Relaxed structures from a DFT study of Ga on Ge's site at the 30° Shockley partial in Ge (Fd-3m)

They can include metastable forms and reference structures, such as a clean host or a free molecule. Learned potentials proposed many of the starting structures, and made any amorphous part.

The defect in the dipole's cell (GaGe575, charge -1), relaxed in r2SCAN:
576
Lattice="21.4749 -19.7064 0.976 20.3655 19.7064 -0.8394 0 0 16.0607" pbc="T T T"
Ge 12.513 9.422 -0.334
Ge 28.771 10.25 -0.284
Ge 17.225 6.144 -0.161
Ge 26.495 6.96 -0.192
Ge 26.471 9.409 -0.2
Ge 14.853 10.237 -0.214
Ge 14.877 12.708 -0.191
Ge 21.945 2.859 -0.051
Ge 17.28 3.686 -0.093
Ge 24.249 3.682 -0.081
Ge 24.189 6.137 -0.136
Ge 19.547 6.958 -0.133
Ge 19.525 9.416 -0.149
Ge 21.846 10.233 -0.146
Ge 21.852 12.692 -0.116
Ge 17.218 13.517 -0.124
Ge 24.168 13.513 -0.144
Ge 24.205 15.97 -0.078
Ge 17.279 15.979 -0.047
Ge 19.619 16.808 -0.023
Ge 19.749 -0.417 0.088
Ge 15.199 0.403 0.073
Ge 22.048 0.403 0.064
Ge 12.935 -0.431 0.153
Ge 12.97 -2.902 0.286
Ge 26.897 -2.856 0.265
Ge 29.328 -6.949 0.429
Ge 10.747 -6.305 0.458
Ge 31.666 -6.099 0.541
Ge 10.741 -3.898 0.457
Ge 31.657 -3.613 0.464
Ge 8.41 -7.025 0.582
Ge 6.141 -2.896 0.7
Ge 34.026 -2.84 0.876
Ge 6.203 -0.41 0.876
Ge 3.947 0.428 0.975
Ge 41.293 -0.426 1.108
Ge 39.009 0.416 1.167
Ge 4.232 2.887 1.202
Ge 34.248 -0.387 1.337
Ge 6.602 3.688 1.282
Ge 6.648 6.155 1.369
Ge 34.556 3.763 1.489
Ge 34.581 6.202 1.534
Ge 8.997 6.94 1.582
Ge 11.348 10.265 1.648
Ge 32.25 2.993 1.706
Ge 13.712 6.135 1.749
Ge 29.957 7.005 1.665
Ge 29.942 9.444 1.692
Ge 9.6 -0.655 1.792
Ge 11.434 2.809 1.754
Ge 13.755 3.669 1.833
Ge 27.662 6.157 1.808
Ge 16.041 6.959 1.829
Ge 16.028 9.423 1.808
Ge 25.314 10.227 1.817
Ge 25.313 12.676 1.843
Ge 18.459 2.861 1.94
Ge 25.419 2.865 1.93
Ge 20.772 3.679 1.944
Ge 27.711 3.707 1.859
Ge 20.714 6.136 1.884
Ge 23.027 6.954 1.872
Ge 23.002 9.408 1.858
Ge 18.358 10.237 1.855
Ge 18.373 12.699 1.886
Ge 20.701 13.517 1.902
Ge 30.063 -0.387 2.021
Ge 25.547 0.407 2.021
Ge 20.752 15.977 1.976
Ge 23.075 16.807 1.955
Ge 16.287 -0.421 2.134
Ge 23.25 -0.416 2.067
Ge 11.748 0.382 2.133
Ge 18.587 0.407 2.092
Ge 18.763 -16.817 2.188
Ge 21.086 -15.986 2.169
Ge 21.137 -13.527 2.245
Ge 21.071 -3.689 2.211
Ge 16.422 -2.877 2.225
Ge 23.383 -2.871 2.215
Ge 16.522 -12.69 2.302
Ge 23.464 -12.707 2.263
Ge 16.524 -10.24 2.33
Ge 23.481 -10.245 2.296
Ge 18.835 -9.42 2.291
Ge 25.81 -9.43 2.345
Ge 18.814 -6.965 2.279
Ge 25.8 -6.966 2.325
Ge 14.172 -6.167 2.345
Ge 21.127 -6.146 2.269
Ge 14.129 -3.713 2.291
Ge 28.087 -3.675 2.321
Ge 28.129 -6.142 2.408
Ge 9.582 -3.012 2.431
Ge 30.407 -2.813 2.399
Ge 32.223 0.637 2.353
Ge 30.492 -10.28 2.514
Ge 11.895 -9.463 2.453
Ge 11.882 -7.024 2.478
Ge 32.842 -6.958 2.579
Ge 7.255 -6.219 2.609
Ge 7.277 -3.78 2.653
Ge 35.19 -6.164 2.784
Ge 7.579 0.374 2.8
Ge 35.233 -3.695 2.864
Ge 37.604 -2.897 2.945
Ge 2.831 -0.426 2.975
Ge 0.547 0.416 3.035
Ge 37.888 -0.437 3.167
Ge 35.628 0.396 3.261
Ge 7.801 2.823 3.271
Ge 35.694 2.882 3.442
Ge 10.176 6.08 3.626
Ge 33.426 7.007 3.562
Ge 10.172 3.583 3.687
Ge 31.096 3.88 3.685
Ge 31.089 6.287 3.687
Ge 12.512 6.936 3.729
Ge 12.516 9.42 3.684
Ge 28.788 10.235 3.73
Ge 26.503 6.971 3.823
Ge 26.475 9.42 3.816
Ge 14.852 10.241 3.804
Ge 14.872 12.714 3.831
Ge 14.949 2.852 3.885
Ge 28.865 2.887 3.865
Ge 17.272 3.678 3.925
Ge 24.254 3.682 3.933
Ge 17.218 6.138 3.855
Ge 24.198 6.139 3.878
Ge 19.541 6.955 3.882
Ge 19.524 9.415 3.865
Ge 21.845 10.234 3.868
Ge 21.859 12.694 3.897
Ge 17.213 13.519 3.898
Ge 24.178 13.515 3.868
Ge 24.226 15.974 3.932
Ge 28.906 0.414 4.011
Ge 21.95 2.862 3.963
Ge 17.265 15.981 3.979
Ge 19.604 16.808 3.999
Ge 19.793 -0.414 4.092
Ge 26.638 -0.411 4.085
Ge 15.073 0.4 4.121
Ge 22.09 0.406 4.07
Ge 22.219 -16.817 4.169
Ge 17.631 -15.983 4.221
Ge 24.559 -15.986 4.194
Ge 17.595 -3.696 4.233
Ge 24.562 -3.693 4.249
Ge 19.898 -2.87 4.206
Ge 12.765 -0.457 4.231
Ge 17.669 -13.525 4.29
Ge 24.619 -13.525 4.274
Ge 19.985 -12.703 4.263
Ge 26.959 -12.713 4.342
Ge 19.993 -10.244 4.295
Ge 15.366 -9.424 4.347
Ge 22.313 -9.425 4.3
Ge 15.345 -6.974 4.34
Ge 22.294 -6.966 4.287
Ge 17.651 -6.15 4.288
Ge 24.616 -6.152 4.316
Ge 12.971 -2.905 4.308
Ge 26.878 -2.861 4.29
Ge 13.066 -10.268 4.429
Ge 26.986 -10.243 4.368
Ge 29.334 -6.945 4.443
Ge 29.326 -9.429 4.492
Ge 10.699 -6.175 4.482
Ge 31.674 -6.092 4.543
Ge 10.683 -3.712 4.49
Ge 31.681 -3.597 4.477
Ge 8.406 -7.024 4.599
Ge 6.185 -2.926 4.706
Ge 6.401 -0.459 4.822
Ge 34.073 -2.857 4.875
Ge 4.101 0.408 4.937
Ge 32.307 0.636 4.92
Ge 34.446 -0.422 5.249
Ge 41.227 -0.426 5.167
Ge 38.94 0.414 5.238
Ge 4.256 2.878 5.204
Ge 6.617 3.68 5.276
Ge 6.658 6.151 5.373
Ge 34.583 3.773 5.473
Ge 34.589 6.21 5.545
Ge 32.287 2.988 5.595
Ge 9.003 6.94 5.592
Ge 29.951 7.014 5.735
Ge 29.941 9.451 5.735
Ge 11.347 10.273 5.66
Ge 11.404 2.791 5.784
Ge 13.702 6.121 5.769
Ge 27.658 6.156 5.827
Ge 16.034 6.95 5.846
Ge 16.027 9.416 5.822
Ge 25.31 10.228 5.833
Ge 30.264 -0.361 5.936
Ge 13.738 3.65 5.854
Ge 27.706 3.702 5.871
Ge 20.714 6.138 5.896
Ge 23.027 6.955 5.883
Ge 23 9.409 5.872
Ge 18.358 10.231 5.87
Ge 18.379 12.693 5.898
Ge 25.306 12.675 5.865
Ge 20.706 13.516 5.913
Ge 18.462 2.863 5.952
Ge 25.413 2.867 5.952
Ge 20.773 3.681 5.956
Ge 20.761 15.975 5.983
Ge 23.087 16.808 5.96
Ge 16.322 -0.423 6.099
Ge 23.224 -0.417 6.113
Ge 18.61 0.408 6.074
Ge 25.515 0.41 6.09
Ge 18.752 -16.818 6.213
Ge 21.078 -15.984 6.192
Ge 21.067 -3.69 6.229
Ge 16.426 -2.878 6.232
Ge 23.378 -2.871 6.236
Ge 21.133 -13.525 6.264
Ge 16.529 -12.685 6.312
Ge 23.46 -12.701 6.281
Ge 16.526 -10.236 6.345
Ge 23.482 -10.239 6.312
Ge 18.837 -9.418 6.308
Ge 18.812 -6.964 6.299
Ge 25.808 -6.956 6.34
Ge 21.125 -6.146 6.288
Ge 14.135 -3.716 6.312
Ge 28.104 -3.656 6.336
Ge 11.574 0.355 6.257
Ge 11.895 -9.467 6.441
Ge 25.813 -9.422 6.363
Ge 11.886 -7.03 6.441
Ge 14.178 -6.17 6.353
Ge 28.141 -6.129 6.42
Ge 30.44 -2.798 6.408
Ge 30.494 -10.279 6.528
Ge 32.835 -6.946 6.597
Ge 7.247 -6.224 6.631
Ge 9.549 -3 6.581
Ge 7.254 -3.788 6.702
Ge 35.182 -6.157 6.81
Ge 35.221 -3.686 6.904
Ge 2.902 -0.424 6.93
Ge 7.392 0.413 6.925
Ge 37.584 -2.886 6.972
Ge 0.617 0.417 7.001
Ge 37.744 -0.416 7.233
Ge 9.528 -0.648 7.257
Ge 7.765 2.846 7.304
Ge 35.441 0.447 7.351
Ge 35.653 2.914 7.469
Ge 10.167 6.085 7.645
Ge 33.43 7.009 7.577
Ge 10.154 3.59 7.708
Ge 31.156 3.697 7.689
Ge 31.137 6.16 7.694
Ge 12.507 6.937 7.744
Ge 12.515 9.421 7.695
Ge 28.77 10.252 7.747
Ge 26.492 6.965 7.838
Ge 26.47 9.413 7.829
Ge 14.854 10.236 7.816
Ge 14.879 12.707 7.841
Ge 14.965 2.852 7.898
Ge 28.867 2.892 7.876
Ge 17.279 3.686 7.938
Ge 17.225 6.144 7.87
Ge 24.187 6.139 7.894
Ge 19.547 6.958 7.898
Ge 19.525 9.417 7.882
Ge 21.845 10.234 7.885
Ge 21.852 12.693 7.915
Ge 17.22 13.517 7.905
Ge 24.167 13.514 7.887
Ge 29.083 0.444 7.962
Ge 21.941 2.86 7.978
Ge 24.245 3.685 7.952
Ge 17.281 15.979 7.983
Ge 24.204 15.971 7.953
Ge 19.621 16.808 8.006
Ge 19.741 -0.417 8.117
Ge 26.77 -0.405 8.068
Ge 15.199 0.403 8.104
Ge 22.038 0.404 8.094
Ge 22.236 -16.816 8.175
Ge 17.613 -15.984 8.242
Ge 24.574 -15.988 8.197
Ge 19.89 -2.871 8.224
Ge 12.934 -0.431 8.184
Ge 17.66 -13.525 8.308
Ge 24.627 -13.526 8.281
Ge 19.979 -12.703 8.281
Ge 19.995 -10.244 8.311
Ge 22.315 -9.422 8.317
Ge 22.301 -6.963 8.301
Ge 17.64 -6.15 8.305
Ge 24.624 -6.144 8.332
Ge 17.587 -3.694 8.251
Ge 24.573 -3.683 8.263
Ge 12.97 -2.902 8.316
Ge 26.896 -2.858 8.308
Ge 26.967 -12.72 8.351
Ge 13.05 -10.25 8.445
Ge 26.989 -10.247 8.381
Ge 15.36 -9.43 8.364
Ge 15.334 -6.979 8.359
Ge 29.326 -9.428 8.506
Ge 29.33 -6.943 8.462
Ge 10.747 -6.304 8.488
Ge 10.741 -3.898 8.488
Ge 31.664 -3.586 8.512
Ge 8.409 -7.024 8.612
Ge 31.665 -6.084 8.564
Ge 6.142 -2.896 8.731
Ge 34.039 -2.829 8.91
Ge 6.203 -0.41 8.907
Ge 3.947 0.428 9.005
Ge 41.301 -0.426 9.134
Ge 39.02 0.417 9.192
Ge 4.233 2.887 9.232
Ge 6.602 3.688 9.312
Ge 34.262 -0.378 9.372
Ge 6.648 6.156 9.399
Ge 34.56 3.766 9.522
Ge 34.583 6.204 9.566
Ge 8.997 6.942 9.611
Ge 32.256 2.995 9.745
Ge 29.957 7.008 9.7
Ge 29.943 9.446 9.723
Ge 11.348 10.269 9.672
Ge 9.599 -0.655 9.824
Ge 11.435 2.809 9.784
Ge 13.712 6.135 9.779
Ge 27.662 6.157 9.831
Ge 16.028 9.423 9.839
Ge 25.314 10.227 9.849
Ge 13.755 3.669 9.864
Ge 27.711 3.707 9.892
Ge 20.714 6.136 9.915
Ge 16.041 6.959 9.86
Ge 23.027 6.954 9.904
Ge 23.002 9.408 9.889
Ge 18.358 10.237 9.886
Ge 18.373 12.7 9.917
Ge 25.313 12.677 9.874
Ge 20.7 13.518 9.933
Ge 18.459 2.862 9.97
Ge 25.419 2.865 9.957
Ge 20.772 3.679 9.975
Ge 20.752 15.977 10.007
Ge 23.075 16.807 9.986
Ge 23.248 -0.415 10.088
Ge 30.085 -0.372 10.066
Ge 18.586 0.407 10.124
Ge 25.546 0.408 10.053
Ge 18.766 -16.816 10.218
Ge 21.087 -15.985 10.199
Ge 21.073 -3.688 10.242
Ge 16.287 -0.421 10.166
Ge 11.748 0.382 10.164
Ge 21.139 -13.526 10.275
Ge 16.524 -12.688 10.333
Ge 23.465 -12.706 10.293
Ge 23.483 -10.244 10.326
Ge 18.837 -9.419 10.321
Ge 18.815 -6.964 10.309
Ge 21.128 -6.145 10.3
Ge 14.129 -3.712 10.322
Ge 16.422 -2.877 10.256
Ge 23.385 -2.869 10.25
Ge 16.525 -10.238 10.36
Ge 25.812 -9.428 10.376
Ge 25.803 -6.963 10.357
Ge 14.173 -6.167 10.376
Ge 28.131 -6.137 10.442
Ge 28.093 -3.669 10.363
Ge 30.412 -2.803 10.45
Ge 32.249 0.644 10.402
Ge 30.493 -10.278 10.544
Ge 11.895 -9.463 10.484
Ge 11.882 -7.024 10.508
Ge 9.582 -3.012 10.463
Ge 32.843 -6.952 10.606
Ge 7.255 -6.219 10.64
Ge 7.277 -3.78 10.684
Ge 35.191 -6.161 10.813
Ge 7.578 0.375 10.831
Ge 35.235 -3.693 10.902
Ge 37.607 -2.895 10.974
Ge 2.831 -0.426 11.006
Ge 0.547 0.416 11.066
Ge 37.907 -0.438 11.19
Ge 35.656 0.4 11.286
Ge 7.801 2.823 11.301
Ge 35.698 2.885 11.475
Ge 33.427 7.008 11.594
Ge 10.172 3.584 11.717
Ge 31.094 3.875 11.721
Ge 10.176 6.081 11.656
Ge 31.091 6.281 11.719
Ge 12.514 9.423 11.712
Ge 12.511 6.938 11.758
Ge 26.477 9.416 11.845
Ge 14.851 10.243 11.834
Ge 28.788 10.234 11.762
Ge 14.95 2.853 11.916
Ge 28.862 2.877 11.886
Ge 17.218 6.139 11.886
Ge 24.201 6.136 11.907
Ge 19.541 6.955 11.913
Ge 26.507 6.965 11.852
Ge 19.524 9.415 11.896
Ge 21.845 10.234 11.9
Ge 14.87 12.716 11.862
Ge 21.859 12.694 11.928
Ge 17.211 13.52 11.929
Ge 24.178 13.514 11.899
Ge 21.953 2.861 11.992
Ge 17.273 3.678 11.956
Ge 24.257 3.68 11.965
Ge 17.265 15.982 12.01
Ge 24.225 15.973 11.963
Ge 19.603 16.808 12.03
Ge 19.797 -0.413 12.121
Ge 26.657 -0.397 12.101
Ge 22.096 0.406 12.099
Ge 28.926 0.42 12.066
Ge 22.219 -16.817 12.199
Ge 24.559 -15.987 12.224
Ge 19.899 -2.869 12.237
Ge 15.074 0.4 12.153
Ge 17.633 -15.98 12.251
Ge 17.672 -13.523 12.32
Ge 24.619 -13.525 12.304
Ge 19.986 -12.701 12.293
Ge 19.995 -10.242 12.325
Ge 22.314 -9.424 12.33
Ge 22.297 -6.965 12.317
Ge 17.652 -6.149 12.318
Ge 24.618 -6.148 12.348
Ge 17.597 -3.695 12.263
Ge 24.575 -3.688 12.281
Ge 12.971 -2.905 12.339
Ge 26.889 -2.849 12.333
Ge 12.767 -0.457 12.263
Ge 26.959 -12.713 12.372
Ge 26.987 -10.243 12.398
Ge 15.366 -9.423 12.378
Ge 15.346 -6.973 12.371
Ge 13.068 -10.268 12.459
Ge 29.326 -9.428 12.521
Ge 29.337 -6.944 12.477
Ge 10.7 -6.176 12.513
Ge 10.683 -3.713 12.52
Ge 31.677 -3.599 12.536
Ge 8.406 -7.025 12.629
Ge 31.677 -6.09 12.57
Ge 6.185 -2.926 12.737
Ge 34.072 -2.841 12.904
Ge 6.4 -0.459 12.853
Ge 4.098 0.408 12.969
Ge 32.301 0.604 12.959
Ge 41.227 -0.425 13.2
Ge 4.255 2.877 13.235
Ge 34.46 -0.403 13.259
Ge 38.94 0.413 13.27
Ge 6.616 3.679 13.307
Ge 6.657 6.15 13.403
Ge 34.581 3.78 13.502
Ge 32.301 2.963 13.612
Ge 34.594 6.213 13.575
Ge 9.002 6.94 13.622
Ge 11.346 10.273 13.69
Ge 11.403 2.792 13.814
Ge 13.701 6.123 13.799
Ge 29.953 7.011 13.766
Ge 29.942 9.447 13.766
Ge 13.737 3.651 13.884
Ge 27.714 3.696 13.901
Ge 20.717 6.136 13.927
Ge 27.661 6.149 13.857
Ge 16.033 6.95 13.876
Ge 23.03 6.952 13.913
Ge 16.026 9.417 13.852
Ge 23.001 9.407 13.902
Ge 18.357 10.231 13.9
Ge 25.312 10.223 13.864
Ge 18.378 12.694 13.929
Ge 25.307 12.672 13.895
Ge 20.705 13.516 13.944
Ga 30.281 -0.369 13.974
Ge 18.465 2.862 13.982
Ge 25.419 2.863 13.982
Ge 20.776 3.68 13.987
Ge 20.76 15.976 14.014
Ge 23.086 16.808 13.992
Ge 16.326 -0.422 14.13
Ge 23.235 -0.415 14.141
Ge 18.615 0.408 14.105
Ge 25.528 0.406 14.116
Ge 18.751 -16.818 14.243
Ge 21.076 -15.986 14.222
Ge 21.132 -13.526 14.294
Ge 16.532 -12.681 14.342
Ge 23.458 -12.703 14.312
Ge 23.48 -10.242 14.342
Ge 18.839 -9.416 14.338
Ge 18.814 -6.963 14.329
Ge 21.126 -6.145 14.318
Ge 14.136 -3.716 14.343
Ge 21.071 -3.689 14.259
Ge 16.427 -2.878 14.262
Ge 23.382 -2.87 14.265
Ge 11.574 0.356 14.287
Ge 16.529 -10.233 14.375
Ge 25.81 -9.427 14.393
Ge 25.807 -6.963 14.37
Ge 14.178 -6.17 14.384
Ge 28.132 -3.664 14.371
Ge 11.896 -9.467 14.471
Ge 11.887 -7.031 14.471
Ge 28.134 -6.131 14.45
Ge 30.451 -2.775 14.461
Ge 30.494 -10.279 14.558
Ge 32.834 -6.947 14.627
Ge 9.549 -3.001 14.612
Ge 7.247 -6.225 14.661
Ge 7.254 -3.789 14.732
Ge 35.179 -6.154 14.839
Ge 35.218 -3.682 14.93
Ge 37.581 -2.886 15.003
Ge 2.899 -0.424 14.963
Ge 0.613 0.416 15.036
Ge 7.392 0.412 14.956
Ge 9.529 -0.649 15.287
Ge 37.739 -0.416 15.266
Ge 7.764 2.846 15.335
Ge 35.437 0.445 15.374
Ge 35.652 2.913 15.496
Ge 33.428 7.007 15.606
Ge 10.153 3.59 15.739
Ge 31.15 3.683 15.7
Ge 10.166 6.085 15.675
Ge 31.137 6.147 15.722
Ge 12.506 6.938 15.775
Ge 14.965 2.852 15.927
Ge 28.859 2.874 15.915
Ge 29.084 0.43 15.963
Ge 26.778 -0.398 16.107
Ge 22.234 -16.817 16.207
Ge 24.572 -15.989 16.228
Ge 17.611 -15.985 16.272
Ge 17.66 -13.525 16.338
Ge 24.625 -13.528 16.312
Ge 19.978 -12.704 16.311
Ge 19.994 -10.244 16.341
Ge 22.314 -9.424 16.347
Ge 22.301 -6.964 16.331
Ge 17.64 -6.15 16.335
Ge 17.588 -3.694 16.281
Ge 24.576 -3.684 16.291
Ge 19.891 -2.871 16.253
Ge 26.965 -12.722 16.382
Ge 26.987 -10.251 16.411
Ge 15.36 -9.431 16.394
Ge 15.334 -6.98 16.389
Ge 24.623 -6.146 16.359
Ge 13.049 -10.252 16.476
Ge 29.324 -9.433 16.536
